Relaxed structures from a DFT study of CH3NHC adsorbed on Rh(111)

They can include metastable forms and reference structures, such as a clean host or a free molecule. Learned potentials proposed many of the starting structures, and made any amorphous part.

A slab (C2H4NRh64), relaxed in rev-vdW-DF2 with the first 32 atoms held:
71
Lattice="10.7803 0 0 -5.3901 9.336 0 0 0 25" pbc="T T F"
Rh 0 1.556 6
Rh 2.695 1.556 6
Rh 5.39 1.556 6
Rh 8.085 1.556 6
Rh -1.347 3.89 6
Rh 1.347 3.89 6
Rh 4.043 3.89 6
Rh 6.738 3.89 6
Rh -2.695 6.224 6
Rh 0 6.224 6
Rh 2.695 6.224 6
Rh 5.39 6.224 6
Rh -4.043 8.558 6
Rh -1.348 8.558 6
Rh 1.348 8.558 6
Rh 4.043 8.558 6
Rh 1.347 0.778 8.2
Rh 4.043 0.778 8.2
Rh 6.738 0.778 8.2
Rh 9.433 0.778 8.2
Rh 0 3.112 8.2
Rh 2.695 3.112 8.2
Rh 5.39 3.112 8.2
Rh 8.085 3.112 8.2
Rh -1.347 5.446 8.2
Rh 1.347 5.446 8.2
Rh 4.043 5.446 8.2
Rh 6.738 5.446 8.2
Rh -2.695 7.78 8.2
Rh 0 7.78 8.2
Rh 2.695 7.78 8.2
Rh 5.39 7.78 8.2
Rh 2.687 0.005 10.364
Rh 5.387 0.004 10.367
Rh 8.089 0.008 10.373
Rh 10.77 0.006 10.365
Rh 1.338 2.341 10.363
Rh 4.036 2.337 10.37
Rh 6.737 2.342 10.362
Rh 9.427 2.338 10.361
Rh -0.005 4.661 10.373
Rh 2.688 4.669 10.363
Rh 5.386 4.67 10.363
Rh 8.08 4.664 10.364
Rh -1.353 7.004 10.366
Rh 1.34 7.007 10.365
Rh 4.038 7.009 10.363
Rh 6.731 7.007 10.369
Rh 2.688 1.56 12.539
Rh 5.384 1.558 12.537
Rh 1.372 3.912 12.53
Rh 4.032 3.894 12.532
Rh 6.691 3.917 12.529
Rh -2.699 6.229 12.536
Rh -0.01 6.231 12.534
Rh 2.686 6.229 12.529
Rh 5.382 6.232 12.532
Rh 4.036 8.527 12.53
Rh -4.049 8.562 12.539
Rh -1.357 8.563 12.531
Rh 1.336 8.563 12.535
Rh 0.034 1.537 12.61
Rh 8.039 1.545 12.609
Rh -1.361 3.934 12.608
C -1.322 2.299 13.82
N -1.358 2.354 15.161
H 0.673 2.089 15.59
H 8.552 2.658 15.596
C -0.303 1.818 16.015
H -0.364 0.719 16.078
H -0.4 2.25 17.018

A slab (C2H4NRh64), relaxed in rev-vdW-DF2 with the first 32 atoms held:
71
Lattice="10.7803 0 0 -5.3901 9.336 0 0 0 25" pbc="T T F"
Rh 0 1.556 6
Rh 2.695 1.556 6
Rh 5.39 1.556 6
Rh 8.085 1.556 6
Rh -1.347 3.89 6
Rh 1.347 3.89 6
Rh 4.043 3.89 6
Rh 6.738 3.89 6
Rh -2.695 6.224 6
Rh 0 6.224 6
Rh 2.695 6.224 6
Rh 5.39 6.224 6
Rh -4.043 8.558 6
Rh -1.348 8.558 6
Rh 1.348 8.558 6
Rh 4.043 8.558 6
Rh 1.347 0.778 8.2
Rh 4.043 0.778 8.2
Rh 6.738 0.778 8.2
Rh 9.433 0.778 8.2
Rh 0 3.112 8.2
Rh 2.695 3.112 8.2
Rh 5.39 3.112 8.2
Rh 8.085 3.112 8.2
Rh -1.347 5.446 8.2
Rh 1.347 5.446 8.2
Rh 4.043 5.446 8.2
Rh 6.738 5.446 8.2
Rh -2.695 7.78 8.2
Rh 0 7.78 8.2
Rh 2.695 7.78 8.2
Rh 5.39 7.78 8.2
Rh -0.004 0.006 10.363
Rh 2.689 0.004 10.37
Rh 5.385 0.001 10.367
Rh 8.078 0.004 10.365
Rh -1.344 2.342 10.373
Rh 1.337 2.339 10.363
Rh 4.035 2.338 10.364
Rh 6.734 2.338 10.366
Rh -2.695 4.675 10.364
Rh -0.006 4.672 10.361
Rh 2.684 4.674 10.365
Rh 5.383 4.671 10.369
Rh -1.355 6.999 10.362
Rh 1.342 6.995 10.373
Rh 4.035 7.003 10.363
Rh 6.734 7.004 10.363
Rh -0.007 1.524 12.53
Rh 2.688 1.56 12.539
Rh 5.381 1.562 12.531
Rh 8.075 1.562 12.534
Rh 4.036 3.894 12.539
Rh 6.731 3.891 12.536
Rh 2.719 6.245 12.53
Rh 5.379 6.228 12.532
Rh -2.741 6.251 12.529
Rh -4.051 8.565 12.532
Rh -1.352 8.563 12.537
Rh 1.337 8.565 12.535
Rh 4.034 8.563 12.529
Rh -1.393 3.88 12.609
Rh 1.381 3.87 12.61
Rh -0.013 6.27 12.609
C 0.043 4.663 13.82
N -0.021 4.668 15.161
H 1.213 3.034 15.597
H -0.722 5.267 15.597
C 0.969 4.021 16.015
H 1.896 4.616 16.068
H 0.551 3.9 17.022

A slab (C2H4NRh64), relaxed in rev-vdW-DF2 with the first 32 atoms held:
71
Lattice="10.7803 0 0 -5.3901 9.336 0 0 0 25" pbc="T T F"
Rh 0 1.556 6
Rh 2.695 1.556 6
Rh 5.39 1.556 6
Rh 8.085 1.556 6
Rh -1.347 3.89 6
Rh 1.347 3.89 6
Rh 4.043 3.89 6
Rh 6.738 3.89 6
Rh -2.695 6.224 6
Rh 0 6.224 6
Rh 2.695 6.224 6
Rh 5.39 6.224 6
Rh -4.043 8.558 6
Rh -1.348 8.558 6
Rh 1.348 8.558 6
Rh 4.043 8.558 6
Rh 1.347 0.778 8.2
Rh 4.043 0.778 8.2
Rh 6.738 0.778 8.2
Rh 9.433 0.778 8.2
Rh 0 3.112 8.2
Rh 2.695 3.112 8.2
Rh 5.39 3.112 8.2
Rh 8.085 3.112 8.2
Rh -1.347 5.446 8.2
Rh 1.347 5.446 8.2
Rh 4.043 5.446 8.2
Rh 6.738 5.446 8.2
Rh -2.695 7.78 8.2
Rh 0 7.78 8.2
Rh 2.695 7.78 8.2
Rh 5.39 7.78 8.2
Rh 2.698 0.008 10.373
Rh 5.38 0.005 10.363
Rh 8.077 0.004 10.364
Rh 10.776 0.004 10.366
Rh 1.348 2.341 10.364
Rh 4.036 2.337 10.361
Rh 6.727 2.34 10.365
Rh 9.426 2.337 10.369
Rh -0.003 4.67 10.363
Rh 2.688 4.665 10.362
Rh 5.385 4.661 10.373
Rh 8.077 4.668 10.363
Rh -1.352 7.008 10.363
Rh 1.341 7.006 10.37
Rh 4.037 7.003 10.367
Rh 6.73 7.006 10.365
Rh -0.006 1.557 12.536
Rh 8.079 1.56 12.539
Rh -1.358 3.893 12.532
Rh 1.301 3.917 12.529
Rh 6.761 3.911 12.53
Rh -2.704 6.229 12.529
Rh -0.009 6.231 12.532
Rh 2.691 6.229 12.537
Rh 5.38 6.231 12.535
Rh -1.354 8.526 12.53
Rh -4.053 8.563 12.534
Rh 1.341 8.561 12.539
Rh 4.033 8.563 12.531
Rh 2.65 1.545 12.609
Rh 5.424 1.536 12.61
Rh 4.029 3.935 12.609
C 4.084 2.326 13.82
N 4.023 2.331 15.161
H 5.29 0.723 15.597
H 3.316 2.923 15.597
C 5.028 1.706 16.014
H 5.943 2.32 16.062
H 4.615 1.58 17.022

A slab (C2H4NRh64), relaxed in rev-vdW-DF2 with the first 32 atoms held:
71
Lattice="10.7803 0 0 -5.3901 9.336 0 0 0 25" pbc="T T F"
Rh 0 1.556 6
Rh 2.695 1.556 6
Rh 5.39 1.556 6
Rh 8.085 1.556 6
Rh -1.347 3.89 6
Rh 1.347 3.89 6
Rh 4.043 3.89 6
Rh 6.738 3.89 6
Rh -2.695 6.224 6
Rh 0 6.224 6
Rh 2.695 6.224 6
Rh 5.39 6.224 6
Rh -4.043 8.558 6
Rh -1.348 8.558 6
Rh 1.348 8.558 6
Rh 4.043 8.558 6
Rh 1.347 0.778 8.2
Rh 4.043 0.778 8.2
Rh 6.738 0.778 8.2
Rh 9.433 0.778 8.2
Rh 0 3.112 8.2
Rh 2.695 3.112 8.2
Rh 5.39 3.112 8.2
Rh 8.085 3.112 8.2
Rh -1.347 5.446 8.2
Rh 1.347 5.446 8.2
Rh 4.043 5.446 8.2
Rh 6.738 5.446 8.2
Rh -2.695 7.78 8.2
Rh 0 7.78 8.2
Rh 2.695 7.78 8.2
Rh 5.39 7.78 8.2
Rh -0.003 0.003 10.366
Rh 5.38 0.004 10.366
Rh 8.078 0.003 10.361
Rh -1.35 2.337 10.364
Rh 1.348 2.34 10.379
Rh 4.033 2.338 10.37
Rh 6.727 2.339 10.366
Rh -0.011 4.674 10.353
Rh 2.689 4.665 10.37
Rh 5.389 4.672 10.357
Rh 8.079 4.671 10.369
Rh -1.356 7.002 10.368
Rh 1.344 6.999 10.367
Rh 4.036 6.998 10.368
Rh 6.733 7.001 10.368
Rh -2.7 9.333 10.356
Rh -0.047 1.538 12.537
Rh 5.415 1.535 12.54
Rh 8.075 1.56 12.529
Rh -1.351 3.891 12.532
Rh 6.718 3.892 12.531
Rh -2.704 6.226 12.536
Rh -0.004 6.22 12.529
Rh 5.375 6.218 12.529
Rh 2.68 6.264 12.538
Rh -4.048 8.566 12.53
Rh -1.361 8.57 12.53
Rh 1.336 8.558 12.529
Rh 4.038 8.556 12.53
Rh 2.68 1.54 12.625
Rh 1.305 3.891 12.635
Rh 4.053 3.893 12.623
C 2.716 3.175 13.877
N 2.692 3.131 15.216
H 4.731 3.382 15.608
H 1.823 2.843 15.665
C 3.765 3.657 16.053
H 3.712 4.756 16.121
H 3.684 3.222 17.057
